Relaxed structures: IrNiO4

The outermost plane of O on both faces of a (010) film of IrNiO4 was replaced by C, N or S. The film has 24 atoms in its cell. They relaxed, at the in-plane lattice that an earlier step gave it.

A (010) film of IrNiO4, about 12 Å thick ({110} on the underlying tetragonal axes), spin-polarized, relaxed in PBEsol:
24
Lattice="3.0553 0 0 0 6.1586 0 0 0 24.7998" pbc="T T F"
O 0 0 6.466
O 1.528 1.911 7.579
O 1.528 4.248 7.579
Ir 1.528 0 7.673
Ni 0 3.079 7.775
O 0 0 8.9
O 0 3.079 9.669
Ni 0 0 10.791
O 1.528 1.193 10.819
O 1.528 4.965 10.819
Ir 1.528 3.079 10.897
O 0 3.079 12.124
O 0 0 12.676
Ir 1.528 0 13.902
O 1.528 1.886 13.981
Ni 0 3.079 14.009
O 1.528 4.273 13.981
O 0 0 15.131
O 0 3.079 15.9
Ni 0 0 17.025
Ir 1.528 3.079 17.127
O 1.528 1.169 17.221
O 1.528 4.99 17.221
O 0 3.079 18.333

A (010) film of IrNiO4, about 12 Å thick ({110} on the underlying tetragonal axes), spin-polarized, relaxed in r2SCAN (doubtful):
24
Lattice="3.0553 0 0 0 6.1586 0 0 0 24.7998" pbc="T T F"
O 0 0 6.336
Ir 1.528 0 7.536
O 1.528 1.889 7.52
O 1.528 4.27 7.52
Ni 0 3.079 7.692
O 0 0 8.776
O 0 3.079 9.61
Ni 0 0 10.754
O 1.528 1.217 10.784
Ir 1.528 3.079 10.841
O 1.528 4.941 10.784
O 0 3.079 12.07
O 0 0 12.73
Ir 1.528 0 13.959
O 1.528 1.862 14.016
Ni 0 3.079 14.046
O 1.528 4.297 14.016
O 0 0 15.19
O 0 3.079 16.024
Ni 0 0 17.108
O 1.528 1.191 17.28
Ir 1.528 3.079 17.263
O 1.528 4.968 17.28
O 0 3.079 18.463

A (010) film of IrNiO4, about 12 Å thick ({110} on the underlying tetragonal axes), with C for the outermost O, spin-polarized, relaxed in PBEsol:
24
Lattice="3.0553 0 0 0 6.1586 0 0 0 24.866" pbc="T T F"
C 0 0 6.525
Ir 1.528 0 7.539
O 1.528 1.977 7.55
O 1.528 4.181 7.55
Ni 0 3.079 7.852
O 0 0 8.965
O 0 3.079 9.715
Ni 0 0 10.817
O 1.528 1.192 10.867
Ir 1.528 3.079 10.937
O 1.528 4.967 10.867
O 0 3.079 12.164
O 0 0 12.702
Ir 1.528 0 13.929
O 1.528 1.887 13.999
Ni 0 3.079 14.049
O 1.528 4.271 13.999
O 0 0 15.151
O 0 3.079 15.901
Ni 0 0 17.014
O 1.528 1.102 17.317
Ir 1.528 3.079 17.327
O 1.528 5.057 17.317
C 0 3.079 18.341

A (010) film of IrNiO4, about 12 Å thick ({110} on the underlying tetragonal axes), with N for the outermost O, spin-polarized, relaxed in PBEsol:
24
Lattice="3.0553 0 0 0 6.1586 0 0 0 24.866" pbc="T T F"
N 0 0 6.51
Ir 1.528 0 7.544
O 1.528 1.956 7.633
O 1.528 4.203 7.633
Ni 0 3.079 7.84
O 0 0 8.907
O 0 3.079 9.734
Ni 0 0 10.797
O 1.528 1.195 10.855
O 1.528 4.963 10.855
Ir 1.528 3.079 10.952
O 0 3.079 12.176
O 0 0 12.69
Ir 1.528 0 13.914
O 1.528 1.884 14.011
O 1.528 4.274 14.011
Ni 0 3.079 14.069
O 0 0 15.132
O 0 3.079 15.959
Ni 0 0 17.026
O 1.528 1.124 17.233
O 1.528 5.035 17.233
Ir 1.528 3.079 17.323
N 0 3.079 18.356

A (010) film of IrNiO4, about 12 Å thick ({110} on the underlying tetragonal axes), with N for the outermost O, spin-polarized, relaxed in r2SCAN (doubtful):
24
Lattice="3.0553 0 0 0 6.1586 0 0 0 24.866" pbc="T T F"
N 0 0 6.373
Ir 1.528 0 7.398
O 1.528 1.931 7.563
O 1.528 4.228 7.563
Ni 0 3.079 7.747
O 0 0 8.766
O 0 3.079 9.671
Ni 0 0 10.746
O 1.528 1.226 10.808
O 1.528 4.932 10.808
Ir 1.528 3.079 10.893
O 0 3.079 12.123
O 0 0 12.743
Ir 1.528 0 13.973
O 1.528 1.853 14.058
Ni 0 3.079 14.121
O 1.528 4.306 14.058
O 0 0 15.196
O 0 3.079 16.1
Ni 0 0 17.119
O 1.528 1.148 17.303
O 1.528 5.01 17.303
Ir 1.528 3.079 17.468
N 0 3.079 18.493

A (010) film of IrNiO4, about 12 Å thick ({110} on the underlying tetragonal axes), with S for the outermost O, spin-polarized, relaxed in PBEsol:
24
Lattice="3.0553 0 0 0 6.1586 0 0 0 24.866" pbc="T T F"
S 0 0 5.959
Ir 1.528 0 7.607
O 1.528 1.927 7.629
O 1.528 4.232 7.629
Ni 0 3.079 7.839
O 0 0 8.932
O 0 3.079 9.73
Ni 0 0 10.794
O 1.528 1.195 10.819
O 1.528 4.964 10.819
Ir 1.528 3.079 10.959
O 0 3.079 12.185
O 0 0 12.681
Ir 1.528 0 13.907
O 1.528 1.884 14.047
O 1.528 4.274 14.047
Ni 0 3.079 14.072
O 0 0 15.136
O 0 3.079 15.934
Ni 0 0 17.027
O 1.528 1.153 17.237
O 1.528 5.006 17.237
Ir 1.528 3.079 17.259
S 0 3.079 18.907

A (010) film of IrNiO4, about 12 Å thick ({110} on the underlying tetragonal axes), with S for the outermost O, spin-polarized, relaxed in r2SCAN (doubtful):
24
Lattice="3.0553 0 0 0 6.1586 0 0 0 24.866" pbc="T T F"
S 0 0 5.865
Ir 1.528 0 7.507
O 1.528 1.903 7.645
O 1.528 4.256 7.645
Ni 0 3.079 7.806
O 0 0 8.852
O 0 3.079 9.705
Ni 0 0 10.769
O 1.528 1.208 10.835
O 1.528 4.951 10.835
Ir 1.528 3.079 10.924
O 0 3.079 12.15
O 0 0 12.716
Ir 1.528 0 13.942
O 1.528 1.871 14.031
O 1.528 4.287 14.031
Ni 0 3.079 14.097
O 0 0 15.161
O 0 3.079 16.014
Ni 0 0 17.06
O 1.528 1.176 17.221
O 1.528 4.982 17.221
Ir 1.528 3.079 17.359
S 0 3.079 19.001
